Relaxed structures: Pm-3m MgPd(110) on P4/mmm CoPt(100)

2 cells of MgPd(110) on 3 of CoPt(100), with [1-10] along [011]; the film is strained by +4.1% and +2.3% in the plane and −2.6% along its normal. The learned potential PET-MAD placed the film on the substrate, for up to three pairs of terminations. DFT then relaxed up to 6 Å on each side of the interface, with the rest of the substrate held and the rest of the film rigid, and the same atoms of each slab alone.

The interface (15 Co, 12 Mg, 12 Pd and 15 Pt atoms), relaxed in r2SCAN+rVV10:
54
Lattice="2.6719 3.7112 0 -5.3438 3.7112 0 0 0 38.4" pbc="T T F"
Co 0 0 6.802
Co -2.672 3.711 6.802
Co 0 3.711 6.802
Pt -1.336 1.856 8.138
Pt 1.336 1.856 8.138
Pt -1.336 5.567 8.138
Co 0 0 9.474
Co -2.672 3.711 9.474
Co 0 3.711 9.474
Pt -1.336 1.856 10.81
Pt 1.336 1.856 10.81
Pt -1.336 5.567 10.81
Co 0 0 12.146
Co -2.672 3.711 12.146
Co 0 3.711 12.146
Pt -1.336 1.856 13.482
Pt 1.336 1.856 13.482
Pt -1.336 5.567 13.482
Co 0.001 0.003 14.819
Co -2.666 3.709 14.825
Co 0.006 3.712 14.813
Pt -1.332 1.862 16.145
Pt -3.997 5.566 16.136
Pt -1.337 5.567 16.138
Co 0.038 3.726 17.45
Co -2.712 3.697 17.484
Co 2.656 3.715 17.468
Pt -1.337 1.928 18.814
Pt 1.308 1.862 18.796
Pt -1.338 5.517 18.804
Mg 0.023 3.984 20.519
Pd -2.762 3.432 20.678
Mg -2.657 6.093 20.949
Pd 0.042 1.281 21.052
Mg -1.414 2.34 22.876
Pd -1.279 5.05 22.939
Pd 1.274 3.275 22.992
Mg -3.94 4.139 23.036
Pd -0.028 1.39 25.097
Pd -2.653 3.212 25.13
Mg -0.013 4.159 25.127
Mg -2.669 6.014 25.099
Mg -1.341 2.298 27.266
Pd 1.33 3.226 27.266
Mg -4.013 4.154 27.266
Pd -1.341 5.082 27.266
Pd -0.007 1.371 29.43
Pd -2.679 3.226 29.43
Mg -0.004 4.156 29.395
Mg -2.676 6.011 29.395
Pd 1.33 3.229 31.431
Pd -1.342 5.084 31.431
Mg -1.341 2.303 31.635
Mg -4.013 4.159 31.635

The slab of P4/mmm CoPt(100) alone (15 Co and 15 Pt atoms), relaxed in r2SCAN+rVV10:
30
Lattice="2.6719 3.7112 0 -5.3438 3.7112 0 0 0 25.6" pbc="T T F"
Co 0 0 6.788
Co -2.672 3.711 6.788
Co 0 3.711 6.788
Pt -1.336 1.856 8.124
Pt 1.336 1.856 8.124
Pt -1.336 5.567 8.124
Co 0 0 9.46
Co -2.672 3.711 9.46
Co 0 3.711 9.46
Pt -1.336 1.856 10.796
Pt 1.336 1.856 10.796
Pt -1.336 5.567 10.796
Co 0 0 12.132
Co -2.672 3.711 12.132
Co 0 3.711 12.132
Pt -1.336 1.856 13.468
Pt 1.336 1.856 13.468
Pt -1.336 5.567 13.468
Co 0.001 0 14.761
Co -2.671 3.711 14.761
Co 0.001 3.711 14.761
Pt -1.336 1.855 16.118
Pt 1.336 1.856 16.118
Pt -1.336 5.567 16.118
Co 0 0 17.473
Co -2.672 3.711 17.473
Co 0 3.711 17.473
Pt -1.336 1.855 18.752
Pt 1.336 1.855 18.752
Pt -1.336 5.567 18.752

The strained slab of Pm-3m MgPd(110) alone (12 Mg and 12 Pd atoms), relaxed in r2SCAN+rVV10:
24
Lattice="2.6719 3.7112 0 -5.3438 3.7112 0 0 0 24" pbc="T T F"
Mg -0.005 4.154 6.494
Mg -2.677 6.01 6.493
Pd -0.003 1.369 6.747
Pd -2.677 3.227 6.747
Pd 1.33 3.223 8.726
Pd -1.341 5.079 8.726
Mg -1.342 2.295 8.79
Mg -4.014 4.15 8.791
Pd -0.008 1.364 10.934
Pd -2.679 3.219 10.934
Mg -0.008 4.148 10.906
Mg -2.68 6.003 10.906
Mg -1.346 2.288 13.076
Pd 1.326 3.216 13.076
Mg -4.018 4.144 13.076
Pd -1.346 5.071 13.076
Pd -0.011 1.36 15.24
Pd -2.683 3.216 15.24
Mg -0.008 4.145 15.205
Mg -2.68 6.001 15.205
Pd 1.326 3.219 17.24
Pd -1.346 5.074 17.24
Mg -1.345 2.293 17.444
Mg -4.017 4.148 17.444

The interface (15 Co, 12 Mg, 12 Pd and 15 Pt atoms), relaxed in r2SCAN+rVV10:
54
Lattice="2.6719 3.7112 0 -5.3438 3.7112 0 0 0 38.4" pbc="T T F"
Pt -1.336 1.856 6.887
Pt 1.336 1.856 6.887
Pt -1.336 5.567 6.887
Co 0 0 8.223
Co -2.672 3.711 8.223
Co 0 3.711 8.223
Pt -1.336 1.856 9.559
Pt 1.336 1.856 9.559
Pt -1.336 5.567 9.559
Co 0 0 10.895
Co -2.672 3.711 10.895
Co 0 3.711 10.895
Pt -1.336 1.856 12.231
Pt 1.336 1.856 12.231
Pt -1.336 5.567 12.231
Co 0 0 13.567
Co -2.672 3.711 13.567
Co 0 3.711 13.567
Pt -1.336 1.857 14.899
Pt -4.008 5.559 14.905
Pt -1.336 5.569 14.906
Co -2.677 3.707 16.179
Co -0.015 3.705 16.2
Co 2.662 3.715 16.185
Pt -1.358 1.837 17.611
Pt 1.324 1.875 17.606
Pt -1.34 5.56 17.608
Co -5.299 3.713 18.723
Co -2.683 3.708 18.7
Co -0.022 3.672 18.781
Mg -1.304 1.507 20.528
Pd 1.442 2.147 20.479
Mg -4.007 3.154 20.864
Pd -1.361 4.223 20.854
Mg 0.08 3.2 22.778
Pd -0.036 0.473 22.856
Pd -2.604 2.264 22.895
Mg -2.716 5.095 22.912
Mg -1.312 1.368 25.04
Pd 1.333 2.31 25.039
Mg -3.997 3.223 25.016
Pd -1.298 4.141 25.014
Pd 0.017 0.441 27.184
Pd -2.655 2.296 27.184
Mg 0.017 3.224 27.184
Mg -2.655 5.08 27.184
Mg -1.317 1.371 29.313
Pd 1.352 2.297 29.348
Mg -3.989 3.226 29.313
Pd -1.32 4.152 29.348
Pd 0.017 0.444 31.348
Pd -2.655 2.299 31.348
Mg 0.018 3.229 31.552
Mg -2.654 5.085 31.552

The slab of P4/mmm CoPt(100) alone (15 Co and 15 Pt atoms), relaxed in r2SCAN+rVV10:
30
Lattice="2.6719 3.7112 0 -5.3438 3.7112 0 0 0 25.6" pbc="T T F"
Pt -1.336 1.856 6.788
Pt 1.336 1.856 6.788
Pt -1.336 5.567 6.788
Co 0 0 8.124
Co -2.672 3.711 8.124
Co 0 3.711 8.124
Pt -1.336 1.856 9.46
Pt 1.336 1.856 9.46
Pt -1.336 5.567 9.46
Co 0 0 10.796
Co -2.672 3.711 10.796
Co 0 3.711 10.796
Pt -1.336 1.856 12.132
Pt 1.336 1.856 12.132
Pt -1.336 5.567 12.132
Co 0 0 13.468
Co -2.672 3.711 13.468
Co 0 3.711 13.468
Pt -1.331 1.856 14.792
Pt -4.003 5.567 14.792
Pt -1.331 5.567 14.792
Co -5.34 3.712 16.087
Co -2.668 3.712 16.087
Co 0.004 3.712 16.087
Pt -1.319 1.857 17.523
Pt -3.991 5.568 17.523
Pt -1.319 5.568 17.523
Co -5.336 3.712 18.57
Co -2.664 3.712 18.57
Co 0.008 3.712 18.57
